Relaxed surfaces of VBeF4 (Cmcm)

Miller indices refer to the conventional cell with roughly a = 5.3 Å, b = 7.8 Å, c = 6.5 Å. A slab's termination, or an adsorbate's site, needn't be the most stable one. Unless it was free, the lattice is the bulk crystal's, which may come from another functional.

A (110) slab (12 Be, 48 F and 12 V atoms), relaxed in r2SCAN+rVV10:
72
Lattice="6.3699 0 0 0 9.4528 0 0 0 26.5989" pbc="T T F"
F 3.502 0.153 7.646
F 6.053 0.153 7.645
F 3.502 4.88 7.645
F 6.053 4.879 7.646
Be 4.777 4.183 7.682
Be 4.777 8.909 7.682
F 1.593 2.349 7.781
F 1.592 7.075 7.781
F 4.778 2.699 7.895
F 4.777 7.426 7.895
V 0.059 1.757 8.904
V 3.126 1.757 8.904
V 0.059 6.483 8.904
V 3.126 6.483 8.904
F 1.593 0.836 10.008
F 0.296 3.435 10.044
F 2.89 3.435 10.044
F 1.592 5.562 10.008
F 0.295 8.161 10.044
F 2.889 8.161 10.044
F 4.778 1.046 10.082
F 4.777 5.773 10.082
Be 1.593 4.073 10.512
Be 1.592 8.799 10.512
Be 4.778 1.042 11.676
Be 4.777 5.768 11.676
F 3.497 1.712 12.136
F 6.058 1.712 12.136
F 1.592 4.023 12.097
F 3.497 6.438 12.136
F 6.058 6.439 12.136
F 1.592 8.749 12.097
F 4.777 4.289 12.257
F 4.777 9.016 12.257
V 0 3.36 13.299
V 3.185 3.36 13.299
V 0 8.086 13.299
V 3.185 8.086 13.299
F 1.593 2.43 14.342
F 1.592 7.157 14.342
F 0.312 0.281 14.463
F 2.873 0.281 14.463
F 4.777 2.697 14.502
F 0.312 5.007 14.463
F 2.873 5.007 14.463
F 4.777 7.423 14.502
Be 1.593 0.952 14.923
Be 1.592 5.678 14.923
Be 4.777 2.647 16.087
Be 4.778 7.373 16.087
F 1.593 0.947 16.516
F 1.592 5.673 16.516
F 4.778 1.158 16.591
F 3.48 3.285 16.555
F 6.074 3.285 16.554
F 4.777 5.884 16.591
F 3.481 8.011 16.554
F 6.075 8.011 16.555
V 3.244 0.236 17.695
V 6.311 0.236 17.695
V 3.244 4.963 17.695
V 6.311 4.962 17.695
F 1.592 4.02 18.704
F 1.593 8.747 18.704
F 4.777 4.371 18.818
F 4.778 9.097 18.818
Be 1.592 2.537 18.917
Be 1.592 7.263 18.917
F 0.317 1.84 18.953
F 2.868 1.84 18.953
F 0.317 6.566 18.953
F 2.868 6.567 18.953

A (112) slab (16 Be, 64 F and 16 V atoms), relaxed in r2SCAN+rVV10:
96
Lattice="9.4528 0 0 3.3598 10.8923 0 0 0 25.6362" pbc="T T F"
F 4.803 1.889 7.594
F 9.529 1.889 7.594
F 5.243 10.889 8.11
F 9.969 10.889 8.11
F 4.762 7.846 8.355
F 9.488 7.846 8.355
Be 0.59 0.714 8.496
Be 5.317 0.714 8.496
F 4.009 5.352 8.525
F 8.736 5.352 8.525
V 6.177 9.221 8.85
V 10.904 9.221 8.85
F 7.72 10.5 8.922
F 12.447 10.5 8.922
V 4.752 3.462 8.979
V 9.479 3.462 8.979
Be 4.055 6.756 9.188
Be 8.782 6.756 9.188
F 2.588 7.447 9.507
F 7.314 7.447 9.507
F 0.806 1.67 9.802
F 5.533 1.67 9.802
F 1.688 4.255 9.785
F 6.415 4.255 9.785
F 4.74 6.598 10.553
F 9.466 6.598 10.553
F 3.876 3.64 10.879
F 8.602 3.64 10.879
F 5.747 9.308 10.907
F 10.474 9.308 10.907
Be 2.37 4.065 11.141
Be 7.096 4.065 11.141
F 3.15 0.77 11.249
F 7.877 0.771 11.249
V 6.407 7.362 11.416
V 11.133 7.362 11.416
V 4.791 1.875 11.707
V 9.517 1.875 11.707
F 2.319 5.421 11.935
F 7.046 5.421 11.936
Be 10.525 10.528 11.95
F 1.74 3.012 12.033
F 6.467 3.011 12.033
Be 5.799 10.528 11.95
F 0.96 0.084 12.322
F 5.686 0.084 12.322
F 3.316 8.121 12.396
F 8.042 8.121 12.396
F 6.45 10.08 13.24
F 11.177 10.08 13.24
F 5.446 7.224 13.314
F 10.173 7.224 13.314
F 4.666 4.297 13.603
F 9.392 4.297 13.603
F 4.087 1.888 13.701
F 8.813 1.888 13.701
Be 3.967 7.673 13.686
Be 8.694 7.673 13.686
V 6.342 5.434 13.929
V 11.068 5.434 13.929
V 3.359 10.839 14.221
V 8.086 10.839 14.221
F 3.256 6.538 14.387
F 7.982 6.538 14.387
Be 4.036 3.243 14.496
Be 8.763 3.243 14.495
F 4.019 8.894 14.729
F 8.745 8.893 14.729
F 2.531 3.669 14.757
F 7.257 3.669 14.757
F 1.667 0.711 15.083
F 6.393 0.711 15.083
F 5.6 5.638 15.835
F 10.326 5.638 15.835
F 4.718 3.054 15.851
F 9.444 3.054 15.851
F 7.179 10.754 16.129
F 11.905 10.754 16.129
Be 2.351 0.553 16.448
Be 7.077 0.553 16.448
V 1.654 3.847 16.657
V 6.38 3.847 16.657
F 6.772 7.701 16.714
F 11.498 7.701 16.714
V 3.589 8.98 16.786
V 8.315 8.98 16.786
F 2.397 1.956 17.111
F 7.124 1.956 17.111
Be 5.816 6.595 17.14
Be 10.542 6.595 17.14
F 5.005 10.355 17.281
F 9.731 10.355 17.281
F 4.523 7.312 17.526
F 9.25 7.312 17.526
F 6.33 5.419 18.043
F 11.056 5.419 18.043

A (010) slab (16 Be, 64 F and 16 V atoms), relaxed in r2SCAN+rVV10:
96
Lattice="6.3699 0 0 0 10.7327 0 0 0 30.1237" pbc="T T F"
F 4.475 1.251 7.346
F 4.475 4.115 7.346
F 5.08 6.617 7.346
F 5.08 9.482 7.346
Be 4.778 0 8.112
Be 4.778 5.366 8.112
V 5.274 2.683 8.492
V 4.282 8.05 8.492
F 0.97 2.683 8.573
F 2.216 8.05 8.573
F 5.899 0.515 9.133
F 5.899 4.852 9.133
F 3.657 5.881 9.133
F 3.657 10.218 9.133
F 3.396 2.683 9.42
F 6.16 8.05 9.419
Be 1.922 2.683 9.735
Be 1.264 8.05 9.735
F 1.647 1.382 10.693
F 1.647 3.985 10.693
F 1.539 6.748 10.693
F 1.539 9.351 10.693
V 0.016 0.054 11.066
V 0.016 5.312 11.066
V 3.17 5.421 11.066
V 3.17 10.678 11.066
F 4.751 1.356 11.386
F 4.751 4.01 11.386
F 4.805 6.722 11.385
F 4.805 9.377 11.385
Be 4.735 2.683 12.265
Be 4.821 8.05 12.265
F 2.851 0.028 13.078
F 3.458 2.683 13.067
F 6.031 2.683 13.052
F 2.851 5.338 13.078
F 0.334 5.394 13.078
F 3.524 8.05 13.052
F 6.097 8.05 13.067
F 0.334 10.705 13.078
Be 1.593 0 13.916
Be 1.593 5.366 13.916
F 1.568 1.298 14.841
F 1.568 4.069 14.841
F 1.617 6.664 14.841
F 1.617 9.435 14.841
V 3.159 2.683 15.068
V 6.344 2.683 15.056
V 0.026 8.05 15.068
V 3.211 8.05 15.055
F 4.753 1.298 15.283
F 4.753 4.069 15.283
F 4.802 6.664 15.283
F 4.802 9.435 15.283
Be 4.777 0 16.208
Be 4.777 5.366 16.208
F 6.036 0.028 17.046
F 6.036 5.339 17.046
F 3.519 5.394 17.046
F 3.519 10.705 17.046
F 0.273 2.683 17.057
F 2.846 2.683 17.072
F 0.339 8.05 17.071
F 2.912 8.05 17.057
Be 1.549 2.683 17.859
Be 1.635 8.05 17.859
F 1.565 1.356 18.738
F 1.565 4.01 18.738
F 1.619 6.722 18.738
F 1.619 9.377 18.738
V 3.2 0.054 19.058
V 3.2 5.312 19.058
V 6.354 5.421 19.058
V 6.354 10.678 19.058
F 4.831 1.382 19.43
F 4.831 3.985 19.43
F 4.723 6.748 19.43
F 4.723 9.351 19.43
Be 5.106 2.683 20.389
Be 4.448 8.05 20.389
F 0.21 2.683 20.704
F 2.974 8.05 20.704
F 2.713 0.514 20.991
F 2.713 4.852 20.991
F 0.471 5.881 20.99
F 0.471 10.218 20.99
V 2.088 2.683 21.632
F 4.154 2.683 21.551
V 1.095 8.05 21.632
F 5.4 8.05 21.551
Be 1.592 0 22.012
Be 1.592 5.366 22.012
F 1.29 1.251 22.778
F 1.29 4.116 22.778
F 1.895 6.617 22.778
F 1.895 9.482 22.778

A (121) slab (16 Be, 64 F and 16 V atoms), relaxed in r2SCAN+rVV10:
96
Lattice="8.3291 0 0 -1.4141 11.3107 0 0 0 27.1258" pbc="T T F"
F 2.925 9.982 7.441
F 3.877 1.203 7.725
Be 4.781 0.019 7.8
F 6.164 0.191 8.274
F 6.035 5.37 8.549
F 5.293 8.141 8.455
V 3.303 8.343 8.641
F 2.681 4.367 8.707
F 1.297 8.103 8.73
F 6.001 2.85 8.793
Be 6.698 4.165 9.02
V 3.876 2.73 9.131
F -0.362 4.184 9.738
F 3.65 6.573 9.756
F 0.321 1.035 9.928
V 5.783 6.907 9.946
V 6.657 1.154 10.036
Be 3.116 5.139 9.97
Be 0.486 8.281 10.011
F -0.396 9.511 10.053
F -0.457 6.983 10.155
F 3.64 9.591 10.209
F 4.545 1.135 10.26
F 4.294 4.236 10.428
F 2.06 5.12 11.139
F 1.448 8.217 11.218
F 5.597 8.363 11.338
F 2.733 2.333 11.397
V -0.027 5.37 11.415
Be 4.635 9.522 11.364
F 5.478 10.852 11.352
V -0.733 11.004 11.397
Be 3.661 1.114 11.589
F 6.838 2.42 11.633
F 6.225 5.528 11.594
F 1.387 11.131 11.581
F 4.606 1.179 12.746
F 0.353 3.721 12.692
F 3.796 9.395 12.713
F 0.49 1.224 12.764
Be 7.833 2.368 12.784
V 2.45 3.837 12.814
V 1.679 9.449 12.808
Be 5.378 5.398 12.931
F 4.542 4.049 13.017
F 0.243 6.543 13.036
F 4.384 6.544 12.977
F -0.414 9.582 12.99
F 7.012 2.312 14.135
F 2.214 5.35 14.148
F 6.355 5.351 14.087
F 2.056 7.846 14.107
Be 1.22 6.496 14.193
V 4.919 2.445 14.316
V 4.148 8.057 14.31
Be 7.094 9.526 14.34
F 2.802 2.499 14.411
F 6.244 8.173 14.432
F 1.992 10.715 14.378
F 6.108 10.671 14.36
F 5.211 0.763 15.543
F 0.372 6.366 15.53
F -0.241 9.475 15.492
Be 2.937 10.78 15.535
V 7.33 0.891 15.728
V 6.624 6.525 15.709
F 3.865 9.562 15.727
F 1.12 1.042 15.772
Be 1.962 2.372 15.76
F 1 3.53 15.785
F 5.149 3.677 15.906
F 4.537 6.774 15.985
F 2.303 7.658 16.696
F 2.957 2.303 16.915
F 2.053 10.759 16.864
F 7.055 4.911 16.968
F 6.992 2.383 17.072
Be 6.112 3.614 17.113
V -0.059 10.74 17.088
V 0.815 4.987 17.177
Be 3.481 6.755 17.154
F 6.277 10.86 17.196
F 2.947 5.321 17.367
F 6.96 7.71 17.386
V 2.721 9.164 17.995
Be -0.101 7.728 18.104
F 0.597 9.043 18.331
F 5.3 3.793 18.394
F 3.916 7.526 18.417
V 3.294 3.551 18.483
F 0.563 6.523 18.574
F 1.304 3.753 18.668
F 1.847 0.392 18.851
Be 3.231 0.564 19.324
F 2.721 10.691 19.4
F 3.673 1.913 19.682
